Relaxed point defects in Ag3InGa2Se6 (I-4)

Each is one defect in a periodic cell, named by the atoms that it adds and removes. Nearby atoms may have rearranged, and its site needn't be the most stable one. Unless it was free, the lattice is the bulk crystal's, which may come from another functional.

One interstitial P atom (Ag24Ga16In8PSe48, charge +1), loosely relaxed in r2SCAN+rVV10:
97
Lattice="0 12.0545 0 12.0545 0 0 3.0136 3.0136 -16.8429" pbc="T T T"
Ag 3.015 3.04 -16.834
Ag 8.976 3.046 -16.752
Ga 12.045 6.016 -16.838
Ag 9.09 8.838 -16.765
Ag 15.03 8.973 -16.828
Ga 12.04 12.05 -16.839
Ga 6.05 5.864 -16.642
Se 13.552 4.706 -15.482
Se 4.529 7.334 -15.494
Se 7.553 10.695 -15.55
Se 13.567 10.716 -15.521
Se 4.498 13.364 -15.514
Se 10.525 13.365 -15.502
Se 10.581 7.304 -15.34
Se 7.465 4.484 -15.195
Ga 3.002 12.038 -14.15
Ga 9.045 12.015 -14.155
Ag 12.04 2.99 -14.138
Ga 3.011 6.021 -14.129
Ag 6.051 9.038 -14.149
Ag 12.138 9.062 -14.063
Ga 9 5.927 -14.028
Ag 5.886 2.788 -13.883
Se 4.38 4.603 -12.75
Se 7.64 7.455 -12.769
Se 4.381 10.585 -12.818
Se 10.43 10.59 -12.803
Se 13.686 13.485 -12.803
Se 10.459 4.55 -12.724
Se 13.689 7.433 -12.749
Se 7.696 13.382 -12.712
In 2.995 3.008 -11.252
Ag 12.045 6.026 -11.261
Ag 5.996 6.058 -11.281
In 9.029 9.047 -11.261
Ag 5.93 12.032 -11.302
Ag 12.038 12.063 -11.347
In 9.047 2.969 -11.226
In 3.009 9.047 -11.241
Se 7.412 4.403 -9.815
Se 13.469 4.421 -9.773
Se 4.597 7.646 -9.751
Se 10.614 7.635 -9.785
Se 7.432 10.473 -9.815
Se 13.439 10.465 -9.803
Se 10.659 13.626 -9.761
Se 4.58 13.653 -9.774
Ag 8.98 6.026 -8.451
Ga 12.024 9.056 -8.45
Ga 6.008 3.009 -8.437
Ga 12.06 3.009 -8.432
Ag 2.994 6.03 -8.394
Ga 6.041 9.068 -8.445
Ag 9.015 12.047 -8.409
Ag 2.91 12.098 -8.412
Se 4.653 10.56 -7.157
Se 7.438 1.624 -7.074
Se 4.612 4.432 -7.069
Se 10.61 4.426 -7.128
Se 1.362 7.637 -7.096
Se 7.459 7.676 -7.085
Se 10.634 10.463 -7.062
Se 1.411 1.664 -7.005
Ag 2.814 9.356 -5.775
Ag 9.137 2.928 -5.564
In 11.967 6.044 -5.649
In 6.009 6.086 -5.643
In 6.041 12.08 -5.594
In 12.042 12.074 -5.604
Ag 2.996 3.121 -5.465
Ag 9.022 9.087 -5.5
Se 4.346 7.705 -4.404
Se 7.675 4.645 -4.219
Se 4.425 1.412 -4.078
Se 1.508 4.736 -4.053
Se 10.441 7.424 -4.062
Se 10.513 1.385 -4.011
Se 1.521 10.715 -4.011
Se 7.566 10.678 -4.032
Ga 2.821 6.437 -3.008
Ag 6.224 2.892 -2.835
Ga 8.994 6.027 -2.734
Ag 5.976 8.958 -2.731
Ag 12.009 9.035 -2.691
Ga 9.072 12.013 -2.713
Ga 3.023 12.062 -2.691
Ag 12.068 3.03 -2.624
Se 4.847 5.35 -2.209
Se 10.306 4.526 -1.364
Se 4.366 10.558 -1.363
Se 7.755 1.409 -1.298
Se 1.722 1.516 -1.321
Se 7.672 7.502 -1.318
Se 1.624 7.571 -1.304
Se 10.369 10.541 -1.321
P 5.01 3.691 -0.762
Ga 3.031 9.068 -0.012

One interstitial P atom (Ag24Ga16In8PSe48, atomic moments summing to 0.7 μB), loosely relaxed in r2SCAN+rVV10:
97
Lattice="0 12.0545 0 12.0545 0 0 3.0136 3.0136 -16.8429" pbc="T T T"
Ag 14.986 3.207 -16.83
Ga 12.089 6.034 -16.841
Ga 6.41 12.201 -16.468
Ag 8.956 3.121 -16.442
Se 4.142 13.017 -15.917
Se 4.404 7.469 -15.607
Se 10.58 7.395 -15.544
Se 10.55 13.242 -15.459
Se 13.525 4.753 -15.373
Se 7.424 4.99 -15.395
Se 7.712 10.484 -15.401
Se 13.463 10.606 -15.442
Ag 4.678 2.983 -14.503
Se 7.111 14.039 -14.516
Ag 11.971 2.959 -14.134
Ga 3.047 6.115 -14.131
Ga 9.077 6.146 -14.143
Ag 12.112 8.84 -14.053
Ag 5.944 8.962 -14.111
Ga 2.918 11.945 -14.117
Ga 9.272 11.727 -14.011
Se 10.379 4.594 -12.804
Se 4.399 10.628 -12.756
Se 13.693 13.511 -12.794
Se 4.415 4.712 -12.7
Se 7.728 7.568 -12.74
P 7.905 13.072 -12.682
Se 13.738 7.415 -12.646
Se 10.699 10.463 -12.586
In 9.005 2.904 -11.362
Ag 6.123 12.088 -11.372
Ag 12.009 5.958 -11.268
Ag 6.214 6.06 -11.265
In 3.021 3.029 -11.237
In 3.066 9.037 -11.177
Ag 12.2 12.111 -11.165
In 9.108 9.033 -11.123
Se 7.491 4.342 -9.798
Se 4.683 7.587 -9.76
Se 4.645 13.629 -9.814
Se 10.644 13.664 -9.768
Se 13.481 4.405 -9.731
Se 10.677 7.571 -9.678
Se 13.537 10.426 -9.68
Se 7.451 10.467 -9.73
Ga 6.057 2.973 -8.427
Ga 12.068 2.972 -8.383
Ag 9.034 5.935 -8.37
Ag 3.048 6.019 -8.375
Ga 6.061 9.01 -8.38
Ga 12.099 9.002 -8.355
Ag 9.106 12.036 -8.356
Ag 3.072 12.091 -8.34
Se 4.655 4.382 -7.062
Se 1.427 1.584 -6.993
Se 7.461 1.58 -7.046
Se 10.671 4.383 -7.014
Se 1.475 7.621 -7.001
Se 7.505 7.616 -7.038
Se 4.641 10.417 -7.029
Se 10.697 10.432 -7.007
In 6.071 5.999 -5.599
In 12.099 5.997 -5.567
In 6.054 12.032 -5.569
Ag 3.028 3.045 -5.471
Ag 9.041 2.992 -5.475
Ag 9.075 9.044 -5.461
In 12.098 12.02 -5.49
Ag 2.951 9.16 -5.425
Se 4.47 7.419 -4.157
Se 4.443 1.339 -4.064
Se 10.47 1.366 -4.011
Se 1.579 4.634 -4.001
Se 7.596 4.608 -4.025
Se 10.53 7.395 -4.044
Se 7.603 10.648 -4.024
Se 1.506 10.626 -3.86
Ag 6.133 2.821 -2.676
Ga 3.079 6.05 -2.742
Ga 9.079 5.99 -2.724
Ag 5.978 8.992 -2.701
Ga 9.042 12.013 -2.661
Ag 12.095 2.926 -2.625
Ga 3.059 12.01 -2.639
Ag 12.112 8.724 -2.412
Se 4.434 4.494 -1.504
Se 7.779 7.548 -1.418
Se 1.787 1.51 -1.276
Se 10.416 4.521 -1.346
Se 10.424 10.53 -1.344
Se 4.496 10.619 -1.276
Se 7.73 1.394 -1.195
Se 2.046 7.559 -1.231
Ag 6.103 5.983 -0.175
Ag 12.062 6.31 -0.221
Ga 3.041 3.21 -0.046
Ga 9.085 9.02 -0.002

One interstitial B atom (Ag24BGa16In8Se48, charge +3), loosely relaxed in r2SCAN+rVV10:
97
Lattice="0 12.0545 0 12.0545 0 0 3.0136 3.0136 -16.8429" pbc="T T T"
Ag 8.736 8.956 -16.737
Ag 3.09 9.05 -16.382
Se 10.464 7.259 -15.666
Se 7.525 4.637 -15.564
Se 4.534 13.479 -15.6
Se 13.571 4.732 -15.528
Se 4.689 7.262 -15.525
Se 7.476 10.815 -15.488
Se 10.574 13.426 -15.459
Se 13.544 10.667 -15.185
Ga 3.11 5.973 -14.257
Ga 9.043 5.95 -14.228
Ag 6.281 8.925 -14.18
Ga 8.979 12.121 -14.16
Ga 3.081 12.279 -14.187
Ag 12.206 3.002 -14.123
Ag 5.925 3.121 -14.138
Ag 11.4 8.98 -14.097
B 2.582 9.439 -14.056
Se 13.818 7.816 -13.149
Se 4.134 10.274 -13.098
Se 10.451 4.517 -12.895
Se 7.609 13.605 -12.854
Se 7.767 7.376 -12.763
Se 4.377 4.671 -12.721
Se 10.359 10.796 -12.685
Se 13.742 13.502 -12.714
In 9.049 3.041 -11.255
Ag 6.124 6.009 -11.283
In 9.069 9.039 -11.261
In 3.042 3.063 -11.187
Ag 12.09 12.14 -11.216
Ag 11.703 5.777 -11.071
In 2.994 8.945 -10.979
Ag 6.446 12.382 -10.959
Se 13.475 4.468 -9.751
Se 10.683 7.698 -9.762
Se 7.366 10.328 -9.811
Se 10.609 13.672 -9.751
Se 7.473 4.423 -9.735
Se 4.648 7.501 -9.724
Se 13.456 10.488 -9.744
Se 4.6 13.668 -9.724
Ag 8.927 12.013 -8.5
Ga 6.043 3.032 -8.365
Ga 12.051 3.022 -8.404
Ag 9.078 6.071 -8.404
Ag 2.995 6.004 -8.27
Ga 5.999 8.984 -8.341
Ga 12.068 9.07 -8.334
Ag 3.032 12.036 -8.338
Se 1.433 1.623 -7.075
Se 7.449 1.581 -7.054
Se 10.638 4.437 -7.072
Se 10.607 10.506 -7.091
Se 4.64 4.425 -6.988
Se 7.454 7.615 -7.025
Se 1.427 7.671 -7.001
Se 4.585 10.401 -7.029
In 12.035 6.038 -5.603
In 6.002 12.042 -5.609
In 12.069 12.065 -5.623
Ag 2.994 3.012 -5.487
Ag 9.038 3.013 -5.54
In 6.043 6.039 -5.513
Ag 9.029 9.099 -5.525
Ag 3.069 8.984 -5.395
Se 4.448 1.374 -4.083
Se 10.561 1.467 -4.098
Se 1.586 4.695 -4.094
Se 10.471 7.458 -4.089
Se 1.534 10.634 -4.079
Se 7.588 10.695 -4.05
Se 7.644 4.62 -4.042
Se 4.557 7.472 -3.918
Ga 9.123 6.005 -2.763
Ga 3.009 12.016 -2.787
Ga 9.1 12.137 -2.838
Ag 6.084 2.944 -2.73
Ag 12.106 3.101 -2.657
Ga 3.006 6.054 -2.722
Ag 12.1 8.982 -2.675
Ag 6.29 8.991 -2.459
Se 4.333 4.458 -1.479
Se 10.289 10.516 -1.456
Se 1.658 1.423 -1.413
Se 7.79 1.491 -1.384
Se 4.353 10.527 -1.418
Se 10.491 4.643 -1.281
Se 1.63 7.446 -1.267
Se 7.734 7.244 -1.156
Ga 8.362 9.432 -0.613
Ga 3.062 2.908 -0.167
Ga 9.121 3.044 -0.116
Ga 2.984 9.056 -0.098
Ag 6.061 12.043 -0.054
Ag 11.935 12.043 -0.06

One interstitial B atom (Ag24BGa16In8Se48, charge +1), loosely relaxed in r2SCAN+rVV10:
97
Lattice="0 12.0545 0 12.0545 0 0 3.0136 3.0136 -16.8429" pbc="T T T"
Ag 3.047 9.053 -16.82
Ga 5.985 12.156 -16.835
Ag 8.994 2.986 -16.696
Ag 14.934 3.065 -16.733
Ag 8.219 8.964 -16.578
B 10.485 9.545 -16.129
Se 10.485 7.514 -15.783
Se 4.494 7.316 -15.527
Se 13.713 10.831 -15.509
Se 10.569 13.239 -15.532
Se 4.518 13.506 -15.458
Se 7.508 4.722 -15.42
Se 13.435 4.753 -15.416
Se 7.299 10.912 -15.226
Ga 9.741 11.053 -14.836
Ag 12.131 9.081 -14.38
Ag 11.878 2.988 -14.063
Ga 3 6.027 -14.129
Ag 5.809 9.037 -14.066
Ga 3.09 12.149 -14.06
Ga 8.866 6.062 -13.991
Ag 6.113 2.857 -13.794
Se 8.024 13.43 -12.965
Se 13.682 7.565 -12.863
Se 4.4 4.61 -12.786
Se 10.419 4.753 -12.762
Se 13.675 13.581 -12.794
Se 7.592 7.603 -12.743
Se 10.607 10.558 -12.649
Se 4.429 10.759 -12.643
Ag 6.162 12.527 -11.49
In 8.926 3.042 -11.324
Ag 5.996 6.069 -11.282
Ag 12.092 6.185 -11.298
In 3.007 3.066 -11.215
In 2.981 9.118 -11.243
In 9.064 9.107 -11.176
Ag 12.089 12.234 -11.217
Se 7.321 10.542 -9.911
Se 7.399 4.46 -9.759
Se 13.431 4.489 -9.791
Se 4.552 7.656 -9.781
Se 13.418 10.492 -9.758
Se 4.578 13.663 -9.752
Se 10.563 13.751 -9.768
Se 10.599 7.629 -9.703
Ga 6.013 9.093 -8.489
Ag 8.988 12.013 -8.49
Ga 6.005 3.022 -8.413
Ga 12.022 3.052 -8.443
Ag 2.989 6.036 -8.368
Ga 12.027 9.065 -8.401
Ag 2.985 12.049 -8.358
Ag 8.995 6.002 -8.341
Se 7.419 1.576 -7.069
Se 1.405 1.667 -7.072
Se 7.428 7.706 -7.089
Se 4.604 10.44 -7.058
Se 10.605 10.486 -7.065
Se 4.607 4.441 -7.035
Se 10.63 4.433 -7.029
Se 1.415 7.69 -7.034
In 6.035 6.08 -5.635
In 12.034 6.074 -5.625
In 6.023 12.021 -5.582
In 12.059 12.082 -5.638
Ag 2.992 3.048 -5.484
Ag 8.971 3.028 -5.545
Ag 3.089 9.001 -5.455
Ag 8.958 9.158 -5.504
Se 4.446 1.386 -4.078
Se 10.445 1.398 -4.117
Se 7.557 4.64 -4.059
Se 1.546 4.708 -4.073
Se 10.41 7.445 -4.096
Se 1.591 10.689 -4.115
Se 4.541 7.424 -3.974
Se 7.511 10.634 -3.92
Ag 12.208 2.846 -2.796
Ga 9.152 5.879 -2.798
Ag 12.149 8.958 -2.803
Ag 6.13 2.878 -2.706
Ga 3.005 6.051 -2.721
Ga 3.036 12.029 -2.73
Ga 9.048 12.067 -2.741
Ag 6.125 8.857 -2.418
Se 4.278 4.379 -1.484
Se 10.566 4.475 -1.464
Se 10.5 10.583 -1.497
Se 1.688 1.387 -1.299
Se 7.751 1.444 -1.261
Se 1.714 7.544 -1.326
Se 4.381 10.553 -1.346
Se 7.959 7.322 -1.11
Ga 9.18 3.04 -0.166
Ga 2.982 2.952 -0.007
Ga 9.255 9.23 -0.003

One interstitial B atom (Ag24BGa16In8Se48, charge +2, atomic moments summing to 0.7 μB), loosely relaxed in r2SCAN+rVV10:
97
Lattice="0 12.0545 0 12.0545 0 0 3.0136 3.0136 -16.8429" pbc="T T T"
Ag 3.097 15.034 -16.767
Ag 14.953 9.018 -16.667
Se 10.563 7.345 -15.565
Se 7.493 10.669 -15.569
Se 10.63 13.417 -15.56
Se 7.589 4.682 -15.54
Se 13.619 4.709 -15.512
Se 4.541 7.325 -15.485
Se 4.578 13.299 -15.479
Se 13.545 10.831 -15.412
Ag 12.469 8.722 -14.52
Ga 8.985 12.128 -14.484
Ag 5.761 3.24 -14.402
Ag 12.147 3.033 -14.164
Ga 9.075 6.03 -14.197
Ga 3.057 6.003 -14.117
Ag 5.898 9.093 -14.12
Ga 3.068 12.067 -14.065
Se 10.482 4.608 -12.867
Se 7.692 7.532 -12.92
Se 13.717 13.525 -12.776
Se 7.772 13.62 -12.85
Se 4.418 4.619 -12.693
Se 13.758 7.424 -12.721
Se 4.455 10.68 -12.654
Se 9.859 11.059 -12.372
B 8.529 12.308 -11.538
Ag 6.132 6.14 -11.374
Ag 12.123 5.93 -11.319
Ag 12.187 12.051 -11.284
In 3.045 2.997 -11.193
In 3.075 9.016 -11.19
In 9.185 3.311 -11.08
In 8.989 8.781 -11.099
Ag 6.269 11.966 -11.142
Se 13.461 10.402 -9.787
Se 4.67 13.609 -9.778
Se 10.782 13.779 -9.806
Se 13.515 4.418 -9.72
Se 7.383 4.503 -9.723
Se 4.567 7.487 -9.736
Se 10.724 7.509 -9.744
Se 7.365 10.137 -9.612
Ag 8.49 12.565 -9.331
Ga 6.01 2.997 -8.355
Ga 12.003 9.071 -8.367
Ag 2.966 12.065 -8.434
Ga 12.131 3.064 -8.284
Ag 2.929 6.04 -8.261
Ag 8.992 6.091 -8.293
Ga 5.85 8.849 -8.239
Se 10.524 10.654 -7.347
Se 7.495 1.548 -7.115
Se 1.44 1.59 -6.988
Se 4.598 4.401 -7.016
Se 10.637 4.444 -7.02
Se 1.365 7.704 -6.979
Se 4.532 10.44 -7.027
Se 7.401 7.628 -6.885
In 11.982 11.985 -5.66
Ag 9.245 9.181 -5.642
In 6.072 11.979 -5.606
Ag 9.067 2.968 -5.505
In 6.021 5.946 -5.485
In 12.045 6.043 -5.541
Ag 3.059 2.971 -5.426
Ag 3.048 9.007 -5.393
Se 4.52 1.326 -4.052
Se 10.509 1.355 -4.061
Se 1.56 4.613 -4.062
Se 10.441 7.441 -4.08
Se 1.511 10.647 -4.078
Se 7.657 10.609 -4.076
Se 7.622 4.558 -4.01
Se 4.466 7.37 -3.975
Ga 2.981 12.036 -2.775
Ag 12.073 2.967 -2.683
Ga 2.972 5.988 -2.701
Ga 9.065 5.999 -2.731
Ag 6.075 9.041 -2.674
Ag 12.062 8.984 -2.67
Ga 9.066 12.03 -2.736
Ag 6.029 2.966 -2.623
Se 1.708 1.468 -1.351
Se 4.334 4.508 -1.352
Se 10.411 4.519 -1.363
Se 4.3 10.517 -1.41
Se 7.747 1.448 -1.341
Se 1.616 7.427 -1.305
Se 7.756 7.501 -1.349
Se 10.436 10.579 -1.35
Ga 9.084 2.982 -0.058
Ag 6.04 6.01 -0.051
Ga 2.981 8.989 -0.114
Ga 9.098 9.048 -0.098
Ag 6.003 11.983 -0.063
Ga 3.023 2.998 -0.03
